Relaxed point defects in Cu2ZnSiSe4 (Pmn21)

Each is one defect in a periodic cell, named by the atoms that it adds and removes. Nearby atoms may have rearranged, and its site needn't be the most stable one. Unless it was free, the lattice is the bulk crystal's, which may come from another functional.

One interstitial H atom (Cu16HSe32Si8Zn8, atomic moments summing to 0.8 μB), relaxed in r2SCAN:
65
Lattice="7.7377 6.7716 -6.4518 7.7377 -6.7716 -6.4518 -7.7377 6.7716 -6.4518" pbc="T T T"
Se 7.738 5.731 -16.942
Cu 5.794 4.601 -16.096
Cu 9.682 4.603 -16.097
Se 7.738 1.248 -13.904
Se 2.014 4.482 -13.774
Se 2.017 11.294 -13.752
Se 3.884 1.021 -13.733
Se 11.59 1.021 -13.733
Se 5.709 4.521 -13.711
Se 9.769 4.521 -13.712
Se 3.85 7.781 -13.694
Cu 1.959 2.21 -12.93
Cu 5.793 2.235 -12.911
Cu 9.682 2.237 -12.909
Si 3.84 5.623 -12.928
Zn 7.74 5.76 -12.949
Cu 1.952 9.03 -12.894
Se 0 5.984 -10.69
Se 3.888 -1.213 -10.646
Se 11.59 -1.213 -10.646
Se 3.713 5.474 -10.626
Se 7.738 -0.973 -10.498
Se -1.868 2.204 -10.549
Se 1.869 2.202 -10.547
Se 5.879 2.312 -10.524
Se 9.598 2.311 -10.522
Se 7.738 5.748 -10.481
Se -1.884 9.121 -10.507
Se 1.885 9.121 -10.506
Si 7.738 1.195 -9.753
Si 0.001 8.044 -9.759
Cu 5.837 -2.242 -9.71
Cu 9.639 -2.242 -9.711
Zn 3.911 1.022 -9.714
Zn 11.567 1.022 -9.714
Si 0 1.106 -9.744
Cu 5.747 4.619 -9.699
Cu 9.731 4.621 -9.7
Zn 3.852 7.745 -9.748
Cu -1.442 4.396 -9.581
Cu 1.445 4.397 -9.583
H 0.001 3.845 -8.996
Se 7.739 1.285 -7.457
Se 7.738 -5.54 -7.435
Se 0.001 1.225 -7.439
Se 5.726 -2.288 -7.32
Se 5.724 4.523 -7.298
Se 3.887 1.009 -7.243
Se -2.029 4.513 -7.243
Se 2.032 4.512 -7.244
Zn 7.74 -0.998 -6.684
Cu 5.778 -4.562 -6.48
Si 3.9 -1.148 -6.475
Cu -1.954 2.214 -6.46
Cu 1.955 2.214 -6.458
Si -3.885 5.652 -6.493
Si 3.887 5.652 -6.493
Zn 0.003 5.765 -6.514
Zn 7.741 5.753 -6.511
Cu 5.786 2.257 -6.444
Se 4.029 -1.298 -4.173
Se -1.864 2.24 -4.069
Se 1.864 2.24 -4.068
Zn 3.887 0.973 -3.296
Si 0 1.134 -3.284
